Relaxed structures from a DFT study of the Ga vacancy at the Ga core of the 90° Shockley partial in GaAs (F-43m)

They can include metastable forms and reference structures, such as a clean host or a free molecule. Learned potentials proposed many of the starting structures, and made any amorphous part.

The defect in the dipole's cell (As288Ga287, charge -3), relaxed in r2SCAN:
575
Lattice="19.6274 -19.6999 0.0151 21.968 19.6999 -0.0305 0 0 16.0337" pbc="T T T"
As 20.428 -16.823 0.034
Ga 22.7 -15.974 0.035
As 15.67 -13.554 0.026
As 22.61 -13.521 0.023
Ga 17.983 -12.723 0.027
Ga 24.877 -12.634 0.019
As 10.979 -10.274 0.03
As 17.964 -10.261 0.021
As 24.864 -10.203 0.01
Ga 13.315 -9.455 0.005
Ga 20.279 -9.433 0.018
As 20.32 -6.977 0.016
As 27.188 -6.98 0.001
Ga 15.707 -6.163 0.013
Ga 29.496 -6.199 0.009
Ga 22.636 -6.139 0.011
Ga 8.682 -6.016 0.037
As 36.23 -3.761 -0.008
As 15.835 -3.706 0.004
As 22.755 -3.688 0.012
Ga 3.847 -2.866 0.035
Ga 18.189 -2.882 0.01
Ga 25.08 -2.855 0.002
As 18.506 -0.435 0.001
As 25.383 -0.415 -0.01
As 38.222 -0.438 0.006
Ga 35.866 0.326 0.034
Ga 1.163 0.424 0.042
Ga 20.835 0.419 0.002
As 35.43 2.797 0.009
As 14.188 2.872 0.033
As 21.125 2.87 0.003
As 7.557 3.085 0.016
Ga 30.569 3.571 0.012
Ga 16.512 3.667 0.014
Ga 23.474 3.701 0.004
Ga 37.729 3.68 0.007
As 16.656 6.122 0.005
As 30.591 6.077 -0.001
As 23.585 6.165 0.004
Ga 32.93 6.924 0.003
Ga 12.129 6.993 -0.01
Ga 18.962 6.961 0.001
Ga 25.926 6.981 0.007
As 12.131 9.421 -0.014
As 19.008 9.417 0
As 25.971 9.456 0.004
Ga 14.436 10.206 0.001
Ga 21.314 10.252 -0.002
Ga 28.305 10.292 0.01
As 14.416 12.632 0.012
As 21.293 12.709 -0.004
As 28.318 12.782 0.007
Ga 16.686 13.501 -0.012
Ga 23.597 13.539 -0.002
As 23.51 15.997 -0.005
Ga 18.857 16.805 -0.01
As 8.73 -3.505 0.056
Ga 31.814 -3.025 0.055
As 3.516 -0.407 0.08
Ga 7.62 0.7 0.119
Ga 9.897 3.755 0.083
Ga 11.179 -2.62 0.161
Ga 13.719 0.434 0.201
As 32.23 -0.655 0.292
As 11.305 -0.195 0.891
As 34.618 -0.522 1.936
As 16.973 -16.835 2.034
Ga 19.262 -15.992 2.037
As 19.16 -13.537 2.029
As 26.024 -13.428 2.016
Ga 14.457 -12.774 2.031
Ga 21.457 -12.704 2.028
As 14.464 -10.289 2.026
As 21.434 -10.25 2.021
As 28.303 -10.224 1.991
Ga 16.793 -9.453 2.029
Ga 30.618 -9.472 2.003
Ga 9.812 -9.415 2.035
Ga 23.731 -9.402 2.021
As 30.609 -7.055 2.004
As 16.843 -6.984 2.032
As 23.768 -6.958 2.015
As 9.843 -6.919 2.035
Ga 32.907 -6.281 2.041
Ga 12.222 -6.208 2.011
Ga 19.176 -6.158 2.024
Ga 26.079 -6.141 2.008
As 12.355 -3.78 1.99
As 5.077 -3.654 2.04
As 19.303 -3.7 2.028
As 26.177 -3.695 2.007
Ga 14.711 -2.889 2.025
Ga 21.639 -2.856 2.016
Ga 28.498 -2.892 2.007
Ga 35.117 -2.904 1.999
Ga 7.412 -2.796 2.043
As 15.122 -0.447 2.003
As 21.921 -0.408 2.02
As 28.722 -0.439 1.972
Ga 17.427 0.406 2.002
Ga 24.283 0.42 2.003
Ga 39.309 0.409 2.005
As 10.872 2.779 2.044
As 31.703 2.753 2.042
As 4.212 2.895 2.028
As 17.671 2.854 2
As 24.62 2.869 2.005
Ga 34.151 3.527 2.01
Ga 27.014 3.647 2.007
Ga 19.99 3.693 2.002
Ga 13.052 3.773 2.004
Ga 6.425 3.851 2.046
As 34.095 6.046 2.003
As 20.111 6.15 2.003
As 27.081 6.129 2.006
As 13.241 6.202 2.005
Ga 29.435 6.918 2.017
Ga 15.544 6.968 2.005
Ga 22.43 6.982 2.004
Ga 8.701 7.053 1.961
As 15.576 9.405 2.006
As 22.476 9.442 2.003
As 29.462 9.417 2.009
Ga 17.864 10.245 2.001
Ga 24.796 10.273 2.004
As 17.835 12.691 1.997
As 24.784 12.738 2.003
Ga 20.123 13.525 1.997
Ga 27.105 13.578 2.006
As 20.026 15.974 1.992
Ga 22.303 16.813 1.993
As 22.011 19.273 1.994
As 32.897 -3.877 2.058
Ga 31.07 0.346 2.129
Ga 4.647 0.453 2.082
As 7.069 -0.322 2.206
As 11.728 -0.46 3.436
Ga 11.212 -2.837 3.932
Ga 35.831 0.347 3.901
As 14.25 2.874 3.95
Ga 9.857 3.927 3.909
As 20.421 -16.825 4.043
As 15.671 -13.562 4.033
As 22.607 -13.527 4.033
Ga 17.982 -12.729 4.032
Ga 24.886 -12.667 4.038
As 10.978 -10.286 4.036
As 17.968 -10.268 4.029
As 24.859 -10.231 4.026
Ga 13.312 -9.457 4.045
Ga 20.281 -9.436 4.026
Ga 27.163 -9.437 4.008
As 13.356 -6.984 4.048
As 20.328 -6.981 4.023
As 27.168 -7.01 4.012
Ga 29.475 -6.257 4.005
Ga 15.694 -6.149 4.044
Ga 22.641 -6.135 4.019
Ga 8.679 -6.023 4.039
As 29.491 -3.849 4.008
As 22.763 -3.686 4.015
As 36.239 -3.746 4.011
As 8.715 -3.51 4.041
Ga 31.765 -3.048 4.049
Ga 3.812 -2.875 4.029
Ga 18.17 -2.867 4.036
Ga 25.087 -2.858 4.015
As 3.466 -0.417 4.031
As 25.369 -0.414 4.016
As 38.208 -0.435 3.995
Ga 1.135 0.421 4.021
Ga 14.006 0.41 3.965
Ga 20.798 0.42 4.028
As 28.143 2.805 4.031
As 35.421 2.81 4.008
As 21.12 2.869 4.006
As 7.568 3.088 4.024
Ga 16.552 3.679 4.001
Ga 23.472 3.696 4.006
Ga 37.728 3.674 4.001
As 16.669 6.132 4.004
As 30.59 6.07 4.04
As 23.584 6.161 4.005
As 9.82 6.328 3.985
Ga 32.931 6.913 4.011
Ga 12.132 7.043 4
Ga 18.97 6.965 4.007
Ga 25.924 6.977 4.004
As 19.009 9.419 4.003
As 12.136 9.463 4.005
As 25.969 9.452 4.005
Ga 14.447 10.218 4.013
Ga 21.312 10.251 4.006
Ga 28.303 10.285 4.007
As 14.43 12.637 4.022
As 21.284 12.706 4.003
As 28.315 12.775 4.005
Ga 16.693 13.515 4.004
Ga 23.585 13.533 4.003
As 23.485 15.988 3.999
Ga 18.867 16.813 3.996
Ga 22.698 -15.979 4.051
As 15.808 -3.682 4.066
As 18.444 -0.416 4.056
Ga 27.734 0.338 4.059
Ga 30.567 3.565 4.061
As 31.431 -0.664 4.291
Ga 8.039 0.703 4.263
Ga 10.297 0.639 5.164
As 28.998 -0.517 5.948
As 10.917 2.944 5.88
As 16.95 -16.837 6.046
Ga 19.245 -16.002 6.046
As 19.152 -13.543 6.04
As 26.026 -13.464 6.048
Ga 14.496 -12.749 6.044
Ga 21.45 -12.709 6.037
As 14.49 -10.281 6.042
As 21.428 -10.254 6.033
As 28.302 -10.215 6.024
Ga 30.615 -9.451 6.024
Ga 9.816 -9.418 6.038
Ga 16.811 -9.448 6.036
Ga 23.724 -9.402 6.026
As 16.862 -6.988 6.033
As 23.761 -6.96 6.025
As 30.609 -7.031 6.023
As 9.83 -6.918 6.042
Ga 32.914 -6.266 6.037
Ga 19.19 -6.158 6.028
Ga 26.074 -6.152 6.019
Ga 12.178 -6.086 6.031
As 32.881 -3.852 6.049
As 5.022 -3.699 6.027
As 19.321 -3.704 6.025
As 26.164 -3.713 6.02
As 12.236 -3.59 6.04
Ga 21.653 -2.859 6.021
Ga 28.464 -2.881 5.992
Ga 35.092 -2.902 6.009
Ga 7.322 -2.807 6.015
As 21.935 -0.411 6.012
As 34.872 -0.446 5.976
Ga 24.269 0.424 6.012
Ga 39.294 0.408 6.01
As 4.215 2.893 6.035
As 17.667 2.861 6.011
As 24.607 2.874 6.014
Ga 34.22 3.641 6.027
Ga 13.209 3.722 5.968
Ga 19.994 3.686 6.01
Ga 26.987 3.678 6.012
Ga 6.463 3.8 6.04
As 20.112 6.147 6.011
As 27.069 6.149 6.014
As 34.142 6.119 6.018
As 13.249 6.17 5.988
Ga 29.421 6.947 6.023
Ga 15.55 6.965 6.007
Ga 22.432 6.972 6.01
Ga 8.687 7.061 6.002
As 15.579 9.401 6.013
As 22.47 9.432 6.01
As 29.455 9.434 6.017
Ga 17.869 10.242 6.008
Ga 24.788 10.252 6.01
As 17.84 12.686 6.005
As 24.762 12.714 6.007
Ga 20.124 13.53 6.008
Ga 27.078 13.541 6.003
As 20.029 15.981 6.004
Ga 22.307 16.82 6.007
As 22.022 19.281 6.01
Ga 14.639 -2.804 6.063
As 6.765 -0.386 6.053
As 14.865 -0.345 6.133
Ga 4.485 0.434 6.064
Ga 17.274 0.418 6.052
Ga 32.523 0.372 6.149
As 31.886 2.786 6.057
As 10.223 -0.389 7.519
Ga 10.821 -2.773 7.931
Ga 27.765 0.35 7.898
Ga 9.861 3.768 7.927
As 20.418 -16.828 8.049
Ga 22.692 -15.981 8.041
As 22.608 -13.526 8.04
Ga 17.983 -12.728 8.048
Ga 24.878 -12.641 8.028
As 10.976 -10.274 8.048
As 17.967 -10.266 8.044
As 24.864 -10.207 8.029
Ga 13.308 -9.443 8.034
Ga 20.28 -9.434 8.038
Ga 27.169 -9.406 8.024
As 13.356 -6.963 8.015
As 20.324 -6.977 8.037
As 27.189 -6.976 8.027
Ga 15.702 -6.154 8.029
Ga 29.497 -6.2 8.028
Ga 8.602 -6.125 8.044
Ga 22.637 -6.134 8.031
As 29.52 -3.774 8.01
As 36.234 -3.759 8.01
As 8.515 -3.659 8.04
As 15.828 -3.693 8.021
As 22.758 -3.683 8.031
Ga 3.825 -2.873 8.044
Ga 18.188 -2.871 8.025
Ga 25.082 -2.853 8.02
As 18.501 -0.425 7.997
As 25.377 -0.412 8.003
As 38.231 -0.437 8.03
Ga 7.941 0.428 8.011
Ga 20.832 0.422 8.008
As 28.146 2.817 7.998
As 35.428 2.794 8.03
As 7.611 2.902 8.003
As 21.124 2.871 8.019
As 14.343 3.015 8.007
Ga 30.567 3.57 8.029
Ga 23.47 3.695 8.02
Ga 37.728 3.674 8.032
Ga 16.631 3.761 8.018
As 30.589 6.076 8.017
As 9.839 6.207 7.971
As 16.705 6.191 8.016
As 23.578 6.156 8.02
Ga 32.929 6.923 8.021
Ga 12.135 6.999 7.991
Ga 19.001 7 8.016
Ga 25.916 6.964 8.024
As 12.133 9.426 8.001
As 19.024 9.444 8.016
As 25.948 9.431 8.02
Ga 14.44 10.211 8.016
Ga 28.277 10.247 8.024
Ga 21.325 10.264 8.015
As 14.418 12.636 8.029
As 21.292 12.716 8.013
As 28.255 12.719 8.017
Ga 16.689 13.504 8.006
Ga 23.593 13.537 8.014
As 23.495 15.991 8.012
Ga 18.862 16.805 8.01
As 15.671 -13.561 8.054
Ga 31.816 -3.024 8.074
As 3.469 -0.42 8.093
Ga 35.871 0.324 8.056
Ga 1.139 0.417 8.064
Ga 13.913 0.631 8.238
As 32.235 -0.655 8.315
Ga 11.663 0.604 9.207
As 12.241 -3.582 9.899
As 10.939 2.905 9.932
As 19.162 -13.541 10.049
As 26.03 -13.467 10.008
Ga 21.457 -12.707 10.042
As 14.46 -10.276 10.048
As 21.435 -10.252 10.039
As 28.308 -10.246 10.014
Ga 30.619 -9.481 10.021
Ga 16.792 -9.448 10.044
Ga 23.73 -9.399 10.034
As 30.609 -7.062 10.023
As 16.841 -6.979 10.044
As 23.769 -6.955 10.033
As 9.834 -6.906 10.043
Ga 19.174 -6.154 10.039
Ga 12.183 -6.069 9.982
Ga 26.079 -6.136 10.029
As 19.303 -3.694 10.039
As 26.177 -3.691 10.027
Ga 21.639 -2.851 10.032
Ga 28.498 -2.89 10.024
Ga 35.118 -2.907 10.019
Ga 14.685 -2.824 10.004
As 34.619 -0.525 9.956
As 15.209 -0.408 10.035
As 21.916 -0.402 10.033
As 28.719 -0.437 9.988
Ga 17.494 0.411 10.035
Ga 24.279 0.423 10.018
Ga 39.317 0.404 10.037
As 4.22 2.885 10.022
As 17.7 2.868 10.023
As 24.616 2.871 10.025
Ga 34.15 3.528 10.029
Ga 27.012 3.649 10.026
Ga 20.009 3.701 10.029
Ga 6.453 3.802 9.959
Ga 13.186 3.815 9.991
As 34.093 6.05 10.023
As 27.08 6.13 10.025
As 13.26 6.234 10.017
As 20.121 6.157 10.023
Ga 29.436 6.921 10.036
Ga 8.7 7.024 9.968
Ga 15.57 6.986 10.022
Ga 22.437 6.983 10.025
As 15.582 9.418 10.024
As 22.475 9.443 10.022
As 29.462 9.419 10.026
Ga 17.872 10.254 10.021
Ga 24.793 10.266 10.024
As 17.839 12.698 10.017
As 24.772 12.729 10.023
Ga 20.127 13.528 10.019
Ga 27.09 13.559 10.026
As 20.031 15.977 10.015
Ga 22.31 16.814 10.019
As 22.023 19.273 10.036
As 16.975 -16.841 10.056
Ga 19.263 -15.997 10.055
Ga 14.453 -12.767 10.052
Ga 9.815 -9.406 10.054
Ga 32.907 -6.286 10.061
As 32.898 -3.881 10.077
As 5.042 -3.675 10.058
Ga 7.357 -2.807 10.084
As 7.007 -0.347 10.128
Ga 31.067 0.347 10.146
Ga 4.638 0.44 10.062
As 31.701 2.755 10.061
As 11.836 -0.433 11.52
Ga 35.83 0.347 11.921
Ga 22.711 -15.983 12.046
As 15.673 -13.561 12.047
As 22.612 -13.531 12.045
Ga 17.983 -12.727 12.047
Ga 24.888 -12.672 12.023
As 17.968 -10.266 12.043
As 24.862 -10.235 12.031
Ga 13.298 -9.398 12.043
Ga 20.281 -9.434 12.04
Ga 27.167 -9.446 12.023
As 20.326 -6.979 12.037
As 27.169 -7.016 12.028
As 13.324 -6.899 12.03
Ga 29.474 -6.26 12.022
Ga 15.683 -6.13 12.044
Ga 22.638 -6.133 12.034
As 29.49 -3.851 12.024
As 15.792 -3.666 12.041
As 22.761 -3.684 12.031
As 36.239 -3.75 12.031
Ga 18.164 -2.859 12.04
Ga 25.084 -2.853 12.032
Ga 11.186 -2.792 11.979
As 25.365 -0.409 12.033
As 38.206 -0.438 12.02
Ga 14.087 0.411 12.025
As 28.143 2.809 12.049
As 35.423 2.811 12.026
As 14.264 2.875 11.981
As 21.124 2.874 12.038
As 7.514 3.087 12.009
Ga 16.567 3.685 12.022
Ga 23.474 3.7 12.032
Ga 37.73 3.674 12.018
Ga 9.825 3.84 11.979
As 16.674 6.135 12.025
As 23.587 6.165 12.028
As 9.847 6.257 11.979
Ga 32.933 6.925 12.029
Ga 12.148 7.024 12.028
Ga 18.976 6.969 12.026
Ga 25.928 6.982 12.025
As 12.133 9.446 12.026
As 19.012 9.422 12.024
As 25.973 9.457 12.025
Ga 14.445 10.208 12.034
Ga 21.315 10.255 12.027
Ga 28.307 10.292 12.026
As 14.428 12.629 12.042
As 21.289 12.711 12.025
As 28.319 12.784 12.025
Ga 16.691 13.511 12.025
Ga 23.593 13.538 12.028
As 23.5 15.995 12.028
Ga 18.868 16.81 12.018
As 20.434 -16.828 12.058
As 10.978 -10.268 12.055
Ga 8.685 -6.017 12.056
As 8.712 -3.496 12.058
Ga 31.764 -3.049 12.066
Ga 3.833 -2.871 12.064
As 3.522 -0.407 12.067
As 18.479 -0.413 12.094
Ga 27.732 0.34 12.075
Ga 1.17 0.42 12.06
Ga 20.822 0.423 12.059
Ga 7.948 0.695 12.143
Ga 30.568 3.571 12.079
As 30.592 6.078 12.059
As 31.427 -0.665 12.307
Ga 10.278 0.883 12.698
As 26.024 -13.425 14.049
Ga 14.493 -12.735 14.048
Ga 21.454 -12.71 14.049
As 14.484 -10.263 14.032
As 21.428 -10.255 14.046
As 28.312 -10.241 14.029
Ga 30.617 -9.455 14.042
Ga 16.808 -9.44 14.045
Ga 23.726 -9.408 14.035
As 16.854 -6.979 14.036
As 23.761 -6.964 14.037
As 30.608 -7.036 14.039
Ga 19.184 -6.156 14.04
Ga 26.072 -6.153 14.031
As 19.313 -3.702 14.034
As 26.162 -3.714 14.034
Ga 21.649 -2.86 14.037
Ga 28.461 -2.883 14.007
Ga 35.088 -2.903 14.026
As 28.994 -0.518 13.962
As 21.946 -0.413 14.042
As 34.865 -0.447 13.991
Ga 24.276 0.426 14.036
Ga 39.3 0.41 14.028
As 10.879 2.872 13.997
As 17.646 2.856 14.046
As 24.612 2.877 14.035
Ga 34.221 3.644 14.042
Ga 13.181 3.676 13.999
Ga 19.981 3.688 14.039
Ga 26.991 3.683 14.032
Ga 6.43 3.859 14.025
As 13.235 6.134 14.022
As 20.108 6.147 14.033
As 34.144 6.123 14.032
As 27.075 6.156 14.033
Ga 15.538 6.942 14.031
Ga 8.709 7.026 14.008
Ga 22.432 6.977 14.032
Ga 29.426 6.958 14.043
As 15.572 9.383 14.035
As 22.477 9.438 14.03
As 29.463 9.449 14.036
Ga 17.862 10.231 14.028
Ga 24.798 10.265 14.031
As 17.838 12.678 14.024
As 24.785 12.731 14.029
Ga 20.123 13.527 14.028
Ga 27.107 13.565 14.033
As 20.033 15.979 14.024
Ga 22.312 16.82 14.029
As 22.033 19.282 14.033
As 16.959 -16.835 14.061
Ga 19.257 -16 14.06
As 19.155 -13.542 14.055
Ga 9.822 -9.397 14.062
As 9.846 -6.888 14.063
Ga 32.912 -6.269 14.055
Ga 12.183 -6.038 14.062
As 32.878 -3.855 14.065
As 5.079 -3.668 14.063
As 12.255 -3.533 14.093
Ga 7.415 -2.818 14.095
Ga 14.661 -2.823 14.06
As 6.932 -0.362 14.109
Ga 4.564 0.449 14.098
Ga 17.301 0.414 14.091
As 31.888 2.789 14.072
As 4.216 2.898 14.05
As 14.908 -0.376 14.172
Ga 32.519 0.374 14.162
Ga 27.77 0.349 15.918
Ga 27.172 -9.411 16.027
As 13.367 -6.986 16.02
As 29.518 -3.775 16.024
As 28.15 2.816 16.015
As 9.835 6.198 16
